Relaxed structures from a DFT study of the gas-phase abstraction Co(tmeda)Cl2 + CH3 → Co(tmeda)Cl + CH3Cl; tmeda: tetramethylethylenediamine

They can include metastable forms and fragments. Learned potentials proposed many of the starting structures.

A free molecule (6 C, 1 Cl, 1 Co, 16 H and 2 N atoms, triplet), relaxed in ωB97X-D3(BJ):
26
pbc="F F F"
Co -0.009 1.686 -0.039
C -2.366 -0.015 -0.46
H -3.097 -0.821 -0.252
H -1.948 -0.164 -1.465
H -2.874 0.959 -0.453
N -1.293 0.006 0.54
C -1.853 0.239 1.872
H -2.385 1.201 1.867
H -1.04 0.306 2.609
H -2.551 -0.567 2.175
C -0.458 -1.196 0.485
H 0.064 -1.292 1.448
H -1.061 -2.116 0.357
C 0.559 -1.09 -0.647
H 1.223 -1.976 -0.647
H 0.037 -1.074 -1.614
N 1.346 0.155 -0.553
C 2.041 0.414 -1.822
H 2.744 -0.406 -2.07
H 1.304 0.516 -2.63
H 2.6 1.356 -1.745
C 2.33 0.084 0.54
H 1.825 -0.041 1.507
H 2.9 1.022 0.577
H 3.032 -0.759 0.39
Cl -1.07 3.573 0.029

The reactants' complex (7 C, 2 Cl, 1 Co, 19 H and 2 N atoms, triplet), relaxed in ωB97X-D3(BJ):
31
pbc="F F F"
Co 0.218 1.292 0.038
C -2.346 -0.141 0.627
H -2.937 -0.948 1.096
H -2.522 -0.129 -0.455
H -2.673 0.827 1.027
N -0.91 -0.331 0.903
C -0.687 -0.372 2.358
H -1.099 0.537 2.815
H 0.391 -0.402 2.564
H -1.183 -1.251 2.809
C -0.436 -1.584 0.273
H -1.222 -2.358 0.321
H 0.416 -1.956 0.856
C -0.014 -1.339 -1.165
H -0.854 -0.923 -1.74
H 0.283 -2.295 -1.639
N 1.083 -0.36 -1.215
C 2.328 -0.943 -0.688
H 2.243 -1.174 0.378
H 2.589 -1.86 -1.251
H 3.137 -0.211 -0.787
C 1.336 0.044 -2.609
H 2.093 0.84 -2.617
H 1.708 -0.813 -3.2
H 0.417 0.436 -3.057
Cl -1.06 1.957 -1.667
Cl 2.117 1.542 1.152
C -0.527 2.798 1.104
H -1.609 2.804 0.932
H -0.238 2.624 2.147
H -0.044 3.69 0.689
